Relaxed structures: amorphous B60Mg22Si18 oxide

A learned potential made each cell by melting and quenching, and DFT then relaxed it at 0 K.

A cell of the glass, with its volume free (B24Mg9O59Si7), relaxed in r2SCAN+rVV10:
99
Lattice="10.9138 0 0 0 10.9138 0 0 0 10.9138" pbc="T T T"
O 2.13 1.623 0.073
O 10.367 9.978 0.058
O 4.949 3.203 0.236
B 0.01 5.638 0.175
O 4.199 7.214 0.516
B 2.865 0.768 0.836
O 10.713 6.708 0.795
O 8.292 3.51 0.936
B 7.557 4.652 0.896
O 7.944 9.061 0.933
O 9.278 0.994 1.135
O 2.37 10.414 1.163
O 4.045 1.11 1.434
O 6.673 1.538 1.424
Si 5.197 2.223 1.516
B 4.654 6.573 1.468
Mg 10.43 8.446 1.503
Si 8.218 2.06 1.681
O 7.708 5.644 1.821
O 5.164 5.874 2.426
Si 7.81 8.868 2.537
Si 1.97 10.323 2.726
O 6.526 7.911 2.809
O 5.159 3.028 2.92
Si 6.729 6.297 2.941
O 0.816 9.165 2.943
O 9.136 8.089 2.961
O 1.413 0.877 3.067
O 8.482 2.324 3.253
O 7.713 10.305 3.265
O 5.4 10.654 3.409
O 1.452 3.487 3.462
O 3.173 9.88 3.71
B 6.675 0.104 3.775
B 2.163 4.603 3.809
O 1.503 5.812 3.751
Si 1.733 2.03 4.149
O 3.455 4.545 4.215
B 4.385 10.242 4.198
Si 4.393 3.194 4.362
O 7.276 5.903 4.36
B 0.504 8.924 4.356
O 3.336 1.942 4.505
B 7.91 2.111 4.49
O 6.916 1.153 4.606
O 0.212 7.561 4.614
Mg 9.094 7.052 4.718
B 1.202 6.597 4.809
O 0.585 9.837 5.261
O 0.853 1.854 5.452
O 8.327 2.854 5.544
O 4.689 10.081 5.528
O 5.354 3.329 5.604
O 8.282 8.492 5.669
Mg 7.604 4.705 5.844
O 9.393 5.614 6.026
O 1.789 6.458 6.025
Mg 10.165 2.648 6.218
Mg 0.976 0.233 6.603
B 8.046 9.336 6.554
B 4.145 10.301 6.718
B 10.325 5.368 6.987
O 2.844 10.5 7.164
O 10.728 4.129 7.325
B 1.285 6.842 7.264
O 10.222 1.114 7.403
O 6.568 4.951 7.447
O 7.803 10.195 7.428
Mg 5.455 3.304 7.486
O 0.054 6.467 7.644
O 4.888 10.367 7.892
O 2.152 7.58 8.038
B 5.84 5.591 8.392
O 6.678 2.009 8.471
B 10.382 0.604 8.609
B 3.535 10.498 8.566
O 1.532 2.126 8.716
B 7.766 2.67 8.704
O 5.625 6.833 8.706
O 0.168 10.291 8.685
Mg 6.633 10.888 8.749
O 8.762 3.359 8.926
Mg 10.83 3.225 9.12
O 5.055 4.471 9.133
B 2.126 8.441 9.075
O 3.432 0.743 9.298
O 3.265 9.22 9.277
B 2.311 1.553 9.607
O 10.028 1.189 9.796
Mg 4.937 8.168 9.827
B 0.228 9.627 9.896
O 1.08 8.567 9.962
O 6.196 9.567 10.234
O 8.145 10.784 10.243
B 5.532 4.16 10.381
O 0.22 4.566 10.482
B 9.442 0.334 10.806
O 6.619 4.866 10.827
B 7.388 9.778 10.817

A cell of the glass, with its volume free (B24Mg9O59Si7), relaxed in r2SCAN+rVV10:
99
Lattice="10.3974 0 0 0 10.3974 0 0 0 10.3974" pbc="T T T"
O 7.336 4.856 0.025
B 1.661 7.235 0.192
O 5.013 7.889 0.358
O 4.505 5.31 0.512
O 9.051 6.726 0.477
O 6.392 9.697 0.508
O 0.952 5.852 0.554
Si 6.906 0.895 0.673
Si 1.376 4.278 0.666
O 8.534 0.737 0.912
O 0.024 3.485 1.079
Si 7.986 5.685 1.218
B 3.979 4.312 1.313
O 2.087 7.927 1.312
Mg 0.046 1.516 1.525
O 4.866 3.276 1.461
O 2.672 4.287 1.724
O 7.112 6.967 1.774
B 1.687 9.008 2.039
O 6.265 1.491 2.052
B 5.015 2.022 2.128
O 2.594 10.017 2.141
O 8.575 4.696 2.32
B 9.705 3.884 2.441
B 2.707 0.942 2.497
O 1.7 1.817 2.582
O 4.022 1.347 2.699
O 0.476 9.099 2.715
O 9.401 2.557 3.01
B 6.387 7.321 2.956
O 0.416 4.547 3.11
O 10.169 6.826 3.119
B 0.662 5.864 3.388
B 10.096 8.169 3.376
O 6.606 8.666 3.366
O 5.616 6.457 3.55
Mg 2.051 3.506 3.745
O 7.961 0.558 3.948
O 1.919 6.072 3.913
O 9.057 8.554 4.167
Si 9.08 1.682 4.34
O 3.914 3.821 4.303
Si 7.691 9.402 4.295
O 0.053 0.877 4.713
B 2.12 6.868 5.032
Mg 4.911 5.841 5.188
O 1.073 7.728 5.325
B 4.226 3.241 5.45
O 1.118 3.662 5.452
O 8.646 2.495 5.658
O 4.176 1.917 5.823
O 3.224 6.696 5.782
O 2.079 0.827 5.859
B 0.723 0.935 5.91
O 7.297 9.281 5.898
O 4.742 4.145 6.414
B 3.25 1.145 6.474
O 6.207 6.663 6.503
B 1.448 4.078 6.63
B 0.737 8.272 6.577
Mg 8.174 7.405 6.707
O 9.095 5.64 6.842
B 6.918 10.194 6.909
O 9.851 8.425 6.98
O 10.395 1.024 7.089
Si 8.934 1.878 7.171
O 1.132 5.367 7.241
O 7.732 0.771 7.324
O 2.274 3.292 7.435
O 1.722 8.592 7.476
O 5.701 9.956 7.482
B 10.182 5.592 7.6
Mg 2.764 6.975 7.646
O 3.562 0.615 7.706
B 5.136 3.906 7.71
B 6.065 6.842 7.818
O 6.344 4.105 8.149
B 4.617 10.335 8.219
O 9.036 2.945 8.302
O 4.781 6.562 8.45
Mg 8.156 4.626 8.533
B 2.811 3.482 8.65
O 7.099 7.305 8.576
O 4.192 3.55 8.743
Mg 0.237 9.351 8.67
O 9.911 5.629 8.983
O 4.424 9.814 9.487
O 8.797 9.477 9.562
O 2.745 6.862 9.683
O 2.037 3.631 9.756
O 0.54 7.695 9.831
O 6.393 1.73 9.856
Mg 5.956 3.562 10.049
Si 4.309 6.653 10.024
B 10.18 6.49 10.066
Mg 7.654 8.101 10.297
B 9.327 0.017 10.36
O 0.253 0.306 10.357
B 5.226 9.195 10.377

A cell of the glass, with its volume free (B24Mg9O59Si7), relaxed in r2SCAN+rVV10:
99
Lattice="10.5594 0 0 0 10.5594 0 0 0 10.5594" pbc="T T T"
B 1.12 3.189 0.013
O 4.245 2.766 0.101
Si 8.829 3.221 0.227
B 4.36 4.096 0.191
O 6.589 6.818 0.175
Si 0.263 8.433 0.178
O 10.397 3.34 0.519
O 1.955 2.232 0.564
Si 4.943 10.253 0.551
Si 6.84 5.331 0.849
Mg 7.543 8.557 0.769
O 0.858 9.784 0.836
O 3.69 0.652 0.924
O 5.472 4.542 0.913
O 9.73 0.732 1.3
O 0.361 7.252 1.309
O 8.176 2.503 1.537
B 0.419 0.224 1.65
O 6.079 9.824 1.63
B 8.886 1.466 2.076
B 1.407 7.019 2.1
O 1.898 5.74 2.175
O 7.417 5.527 2.338
Mg 2.822 1.612 2.435
O 8.272 7.726 2.484
O 1.15 0.624 2.733
O 2.058 8.044 2.817
B 8.285 6.397 2.922
B 2.83 5.337 3.055
B 3.344 7.881 3.342
O 8.719 1.137 3.373
O 3.123 4.086 3.368
B 8.73 8.654 3.533
O 4.384 1.12 3.571
O 4.227 8.767 3.58
Mg 5.724 10.004 3.602
O 3.548 6.448 3.734
O 9.972 8.961 3.653
O 9.096 6.046 3.939
Mg 1.117 9.675 3.972
O 7.591 9.118 4.201
B 5.083 2.003 4.292
O 8.447 3.545 4.416
O 6.445 1.609 4.547
Si 8.024 2.021 4.533
B 3.426 3.777 4.849
O 0.401 4.46 4.83
O 4.692 3.12 4.904
Si 9.343 4.811 5.005
B 3.884 6.261 5.156
O 2.306 3.022 5.326
B 1.01 3.388 5.45
O 3.595 5.03 5.608
B 7.339 9.157 5.615
O 2.272 9.306 5.593
O 6.066 9.721 5.779
O 8.531 1.256 5.886
O 4.303 7.224 5.949
O 0.358 10.552 5.882
O 0.187 2.585 6.212
Mg 4.161 9.232 6.319
B 1.295 9.674 6.434
Si 10.041 1.198 6.513
O 8.894 5.157 6.462
O 8.205 8.79 6.528
Mg 6.309 0.968 6.699
O 4.405 0.508 7.234
O 6.616 2.836 7.238
Mg 4.139 5.97 7.533
Mg 7.465 4.824 7.619
B 5.458 3.418 7.664
O 1.065 9.214 7.7
O 4.259 2.789 7.91
O 5.541 4.758 7.937
O 9.819 1.021 8.1
B 3.917 1.457 8.087
O 7.536 0.487 8.342
O 2.434 5.726 8.273
Mg 8.475 8.274 8.334
O 3.285 8.563 8.307
O 7.4 6.628 8.5
B 1.919 8.591 8.566
B 8.612 1.306 8.668
O 5.116 7.287 8.854
O 3.099 1.179 9.169
B 2.456 4.925 9.309
B 6.412 6.963 9.317
B 4.233 8.247 9.294
B 6.728 10.379 9.278
O 8.459 2.342 9.495
O 1.461 3.991 9.55
O 6.984 9.085 9.475
O 1.431 8.026 9.68
O 5.753 0.501 9.912
O 9.33 8.471 10.177
O 3.504 5.035 10.275
B 3.248 1.759 10.458
O 8.011 4.601 10.532
O 4.306 8.871 10.473

A cell of the glass, with its volume free (B24Mg8O60Si8), relaxed in r2SCAN+rVV10:
100
Lattice="11.0593 0 0 0 11.0593 0 0 0 11.0593" pbc="T T T"
O 8.504 0.277 0.373
O 0.126 6.401 0.556
O 4.722 8.331 0.701
B 9.785 0.2 0.81
B 8.675 4.875 0.821
Si 0.971 9.89 0.776
O 10.402 10.017 0.945
Mg 3.188 7.131 1.007
O 10.516 1.322 1.099
O 1.389 8.35 1.189
O 7.842 5.811 1.392
B 0.37 7.401 1.427
Mg 0.875 4.252 1.513
O 9.681 4.32 1.593
O 1.653 11.037 1.675
O 2.277 5.604 1.974
Si 0.686 1.212 2.21
O 4.522 6.059 2.274
O 1.441 2.583 2.426
Mg 5.611 7.65 2.389
O 10.65 7.532 2.534
B 3.44 5.361 2.661
B 7.99 6.175 2.731
B 9.882 4.777 2.941
O 7.338 7.245 3.222
O 0.039 4.62 3.403
O 10.966 0.677 3.532
O 8.837 5.45 3.544
O 4.647 8.713 3.583
O 3.33 4.423 3.726
B 0.014 7.894 3.783
O 1.338 8.147 4.044
Mg 1.504 3.643 4.246
B 4.081 3.589 4.595
O 5.454 3.664 4.596
O 10.124 7.988 4.766
Mg 8.094 8.161 4.792
Si 10.671 1.025 5.068
Si 4.565 8.747 5.143
O 7.424 9.864 5.106
O 9.161 1.494 5.332
O 3.356 2.748 5.342
B 1.821 8.17 5.343
O 0.622 2.218 5.467
B 6.419 10.611 5.531
B 6.287 4.079 5.585
O 3.032 8.581 5.718
O 6.542 0.93 5.787
O 5.331 7.457 5.84
O 5.134 10.129 5.799
O 7.437 3.408 5.856
O 11.035 10.743 5.865
Si 7.815 1.856 6.134
O 1.051 4.37 6.131
B 6.219 6.531 6.207
B 10.544 7.808 6.19
O 5.926 5.206 6.309
O 0.956 7.697 6.323
O 7.552 6.944 6.44
B 1.034 3.093 6.543
O 10.025 6.545 6.663
Mg 3.265 1.668 7.014
O 10.044 8.924 6.968
B 10.806 10.062 7.006
Mg 0.921 5.883 7.278
Si 8.695 6.48 7.579
O 8.092 1.657 7.74
O 1.542 2.549 7.66
O 3.405 10.969 7.92
O 0.374 10.473 8.149
O 8.387 5.058 8.263
O 2.699 5.488 8.253
O 4.026 2.519 8.618
B 7.106 1.794 8.673
O 6.392 2.962 8.76
O 8.633 7.559 8.777
B 3.909 10.356 8.864
O 0.036 5.992 8.96
B 5.074 3.199 9.075
Mg 2.393 3.617 9.065
B 9.256 8.714 9.109
B 3.195 6.274 9.214
O 8.503 9.859 9.234
B 0.391 9.761 9.311
O 4.538 6.599 9.396
O 6.785 0.788 9.543
B 7.873 5.058 9.541
O 10.565 8.756 9.569
B 5.378 5.553 9.667
O 6.701 5.739 9.756
O 4.393 9.673 9.825
O 4.773 4.32 9.853
O 2.345 6.726 10.243
Si 0.883 5.821 10.25
O 1.332 10.099 10.26
Si 7.585 10.654 10.285
O 1.335 4.303 10.619
O 8.595 4.517 10.568
B 5.217 9.193 10.889
O 6.493 9.674 10.969

A cell of the glass, with its volume free (B24Mg9O59Si7), relaxed in r2SCAN+rVV10:
99
Lattice="10.6076 0 0 0 10.6076 0 0 0 10.6076" pbc="T T T"
O 10.512 3.71 0.145
Mg 1.626 6.959 0.359
O 7.684 7.283 0.478
B 5.346 0.019 0.577
O 7.47 1.902 0.646
Si 3.43 4.357 0.909
O 8.87 0.033 1.035
B 7.657 0.616 0.976
Mg 9.435 6.664 1.078
O 2.999 2.794 1.18
Mg 6.714 3.56 1.204
O 4.243 10.112 1.167
O 6.582 10.312 1.208
O 2.384 5.46 1.29
O 0.212 8.026 1.26
B 10.025 3.874 1.437
Mg 8.043 8.912 1.496
O 2.155 9.237 1.527
O 4.905 4.39 1.745
B 3.007 10.311 1.681
B 0.82 9.043 1.881
O 9.799 2.626 2.071
O 9.647 4.992 2.063
B 2.8 2.159 2.367
O 2.693 0.8 2.451
B 5.594 5.197 2.646
O 6.905 4.875 2.725
O 0.223 9.816 2.815
O 8.597 7.505 2.876
O 7.475 2.083 3.331
O 4.94 6.194 3.313
Si 9.078 2.298 3.506
O 2.767 2.922 3.525
Mg 8.521 5.436 3.629
O 5.655 0.708 3.814
B 8.586 7.96 4.142
O 9.747 1.054 4.21
B 6.532 1.661 4.251
Si 10.214 10.116 4.252
B 2.031 3.63 4.417
O 9.194 3.613 4.501
O 8.816 9.252 4.49
O 4.481 9.396 4.46
O 2.238 4.977 4.614
B 4.863 0.057 4.744
B 4.78 6.227 4.664
O 1.043 2.984 5.148
O 8.295 6.918 5.066
O 1.157 7.426 5.116
B 3.757 8.528 5.245
O 4.065 7.205 5.269
O 5.381 5.258 5.426
O 0.638 9.796 5.402
O 6.499 2.143 5.532
Si 1.429 5.944 5.683
Si 10.306 3.671 5.755
O 10.551 5.259 5.88
B 1.309 8.644 5.915
O 4.646 0.67 5.956
O 2.761 8.958 6.06
B 7.454 6.878 6.17
B 5.566 1.626 6.446
O 6.672 7.939 6.463
B 5.922 5.249 6.694
O 7.252 5.671 6.788
O 9.14 0.774 6.877
O 9.754 3.03 7.094
O 2.216 5.858 7.085
O 0.911 8.413 7.332
B 8.512 10.228 7.266
O 9.231 9.077 7.421
O 7.15 10.245 7.438
O 5.489 1.916 7.733
B 9.206 1.895 7.67
O 5.208 4.878 7.761
Si 6.319 8.862 7.774
B 10.522 9.133 7.932
O 4.773 9.157 7.951
Mg 2.858 8.504 8.085
Mg 4.235 0.446 8.472
B 1.971 5.82 8.451
O 8.749 1.88 8.933
O 2.505 10.277 8.885
O 1.296 4.692 8.96
O 0.124 9.898 9.027
O 7.026 8.275 9.097
O 2.413 6.882 9.177
Mg 6.767 2.024 9.294
Si 5.408 4.909 9.383
B 1.304 0.018 9.457
O 6.537 3.898 9.898
O 5.796 6.41 9.867
O 3.971 4.469 9.981
B 0.353 4.832 9.957
B 6.85 7.281 10.023
O 5.364 0.721 10.05
O 10.507 6.046 10.243
O 1.079 0.952 10.364
Mg 9.881 1.52 10.6

A cell of the glass, with its volume free (B24Mg9O59Si7), relaxed in r2SCAN+rVV10:
99
Lattice="10.7337 0 0 0 10.7337 0 0 0 10.7337" pbc="T T T"
Mg 7.858 7.684 0.088
O 2.856 3.268 0.335
Mg 5.883 9.548 0.345
Mg 0.557 8.299 0.408
Si 4.063 2.343 0.838
B 9.944 3.5 0.799
O 5.423 3.195 0.925
O 0.568 3.47 0.875
O 9.563 0.637 1.133
O 9.644 7.431 1.122
O 6.874 4.984 1.308
B 8.833 1.582 1.762
O 9.197 2.892 1.785
B 6.243 3.951 1.766
O 6.842 8.01 1.794
O 1.701 8.669 1.83
O 4.808 9.919 1.995
O 3.681 1.605 2.213
O 7.626 1.232 2.32
B 9.523 6.953 2.376
O 10.272 5.848 2.788
Mg 5.104 8.117 2.811
Si 4.344 0.345 3.007
B 7.432 8.055 3.028
O 6.317 3.455 3.14
B 1.912 8.483 3.098
O 8.682 7.541 3.319
Si 6.843 1.93 3.546
O 3.176 7.912 3.494
O 4.768 6.27 3.64
B 10.05 4.917 3.774
O 5.594 0.976 3.861
O 0.308 3.962 3.957
B 3.555 6.698 4.042
O 6.639 8.51 4.056
O 1 8.796 4.101
O 3.31 10.545 4.14
Mg 5.663 4.795 4.489
O 8.898 4.887 4.489
O 7.825 2.038 4.817
O 2.801 6.013 4.931
O 2.289 3.208 5.032
B 1.195 4.012 4.976
O 9.84 0.803 5.271
B 0.774 8.532 5.407
B 8.545 1.049 5.464
B 1.64 6.171 5.644
Si 2.914 0.206 5.668
B 8.333 5.333 5.658
O 6.987 5.261 5.795
Mg 7.223 8.811 5.812
O 1.4 0.652 5.858
O 0.991 5.019 5.933
O 4.694 3.96 6.014
O 1.148 7.375 6.033
O 7.733 0.047 6.104
B 0.08 0.207 6.145
O 3.875 1.441 6.099
Si 3.423 3.003 6.183
O 0.107 9.428 6.218
O 9.138 5.827 6.656
O 3.256 9.651 6.653
B 6.642 0.27 6.933
O 5.824 9.891 6.922
O 7.938 7.843 7.196
Mg 5.911 4.77 7.347
B 8.953 7.01 7.337
O 8.696 2.155 7.412
O 10.451 0.486 7.61
O 2.72 3.228 7.648
O 6.457 1.359 7.697
Si 4.464 9.304 7.674
B 7.394 2.399 7.918
O 4.686 7.748 7.947
B 9.437 1.236 8.145
O 10.06 7.447 8.093
Mg 0.204 9.247 8.263
O 6.976 3.528 8.471
B 2.248 2.393 8.595
O 2.784 1.119 8.75
O 5.588 5.79 8.933
B 0.267 6.88 8.951
B 5.419 7.133 9.03
O 4.349 10.097 9.099
O 1.238 7.727 9.326
B 3.83 0.595 9.424
O 8.969 1.045 9.405
O 1.231 2.781 9.432
O 0.016 5.658 9.542
O 8.368 6.101 9.715
B 9.466 5.345 9.908
O 5.909 7.88 10.038
Mg 6.919 4.792 10.065
O 10.386 9.668 10.079
O 4.442 1.174 10.49
O 9.23 4.121 10.549
Si 9.143 10.567 10.509
O 7.769 9.755 10.614
B 1.525 3.193 10.702
